Relaxed point defects in GaTi3N2 (P63/mmc)

Each is one defect in a periodic cell, named by the atoms that it adds and removes. Nearby atoms may have rearranged, and its site needn't be the most stable one. Unless it was free, the lattice is the bulk crystal's, which may come from another functional.

One interstitial N atom (Ga18N37Ti54), relaxed in r2SCAN with the lattice free:
109
Lattice="4.5118 7.8146 0 4.5118 -7.8146 0 0 0 -18.074" pbc="T T T"
Ti 4.523 2.604 -18.06
Ti 7.51 2.604 -18.06
Ti 6.017 5.19 -18.06
N 4.516 -4.349 -16.84
N 3.01 -1.741 -16.84
N 6.017 -1.744 -16.836
N 1.505 0.861 -16.85
N 4.511 0.859 -16.84
N 7.522 0.859 -16.84
N 3.006 3.466 -16.84
N 6.017 3.466 -16.825
N 4.512 6.073 -16.84
Ti 4.515 -6.086 -15.735
Ti 3.011 -3.479 -15.718
Ti 6.017 -3.482 -15.72
Ti 1.505 -0.873 -15.735
Ti 4.512 -0.875 -15.72
Ti 7.522 -0.875 -15.72
Ti 3.007 1.728 -15.735
Ti 6.017 1.727 -15.718
Ti 4.511 4.335 -15.718
Ga 3.024 -5.226 -13.565
Ga 1.505 -2.594 -13.565
Ga 4.521 -2.608 -13.565
Ga 7.513 -2.608 -13.565
Ga 0.005 -0.005 -13.565
Ga 3.005 -0.005 -13.565
Ga 6.017 -0.016 -13.565
Ga 1.505 2.593 -13.565
Ga 4.498 2.589 -13.565
Ti 4.515 -6.086 -11.395
Ti 3.011 -3.479 -11.412
Ti 6.017 -3.481 -11.41
Ti 1.505 -0.873 -11.395
Ti 4.512 -0.875 -11.41
Ti 7.522 -0.875 -11.41
Ti 3.007 1.728 -11.395
Ti 6.017 1.727 -11.412
Ti 4.511 4.335 -11.412
N 4.516 -4.349 -10.29
N 3.01 -1.741 -10.29
N 6.017 -1.744 -10.294
N 1.505 0.861 -10.28
N 4.511 0.859 -10.29
N 7.522 0.859 -10.29
N 3.006 3.466 -10.29
N 6.017 3.466 -10.305
N 4.512 6.073 -10.29
Ti 4.516 -2.611 -9.053
Ti 6.017 -0.01 -9.053
Ti 4.523 2.604 -9.071
Ti 7.51 2.604 -9.071
Ti 3.006 5.204 -9.053
Ti 6.017 5.19 -9.071
Ti 0.011 -0.002 -9.027
Ti 2.999 -0.002 -9.027
Ti 1.505 2.586 -9.027
N 4.514 -6.086 -7.794
N 3.004 -3.483 -7.82
N 6.017 -3.478 -7.816
N 1.505 -0.874 -7.795
N 4.515 -0.877 -7.816
N 7.519 -0.877 -7.816
N 3.007 1.728 -7.795
N 6.017 1.735 -7.82
N 4.518 4.331 -7.82
Ti 4.509 -4.345 -6.714
Ti 3.01 -1.749 -6.714
Ti 6.017 -1.744 -6.678
Ti 4.518 0.862 -6.714
Ti 7.516 0.862 -6.714
Ti 3.013 3.47 -6.714
Ti 6.017 3.466 -6.693
Ti 4.511 6.066 -6.714
Ti 1.505 0.861 -6.492
Ga 3.022 -5.225 -4.528
Ga 6.017 -4.953 -4.528
Ga 1.505 -2.597 -4.528
Ga 4.495 -2.622 -4.528
Ga 3.238 -0.139 -4.528
Ga 8.796 -0.139 -4.528
Ga 6.017 0.013 -4.528
N 1.505 0.861 -4.528
Ga 4.5 2.59 -4.528
Ga 3.027 5.192 -4.528
Ti 1.505 0.861 -2.564
Ti 6.017 -1.744 -2.378
Ti 6.017 3.466 -2.363
Ti 4.509 -4.345 -2.342
Ti 3.01 -1.749 -2.342
Ti 4.518 0.862 -2.342
Ti 7.516 0.862 -2.342
Ti 3.013 3.47 -2.342
Ti 4.511 6.066 -2.342
N 4.514 -6.086 -1.262
N 1.505 -0.874 -1.262
N 3.007 1.728 -1.262
N 3.004 -3.483 -1.236
N 6.017 -3.478 -1.24
N 4.515 -0.877 -1.24
N 7.519 -0.877 -1.24
N 6.017 1.735 -1.236
N 4.518 4.331 -1.236
Ti 4.516 -2.611 -0.003
Ti 0.011 -0.002 -0.029
Ti 2.999 -0.002 -0.029
Ti 6.017 -0.01 -0.003
Ti 1.505 2.586 -0.029
Ti 3.006 5.204 -0.003
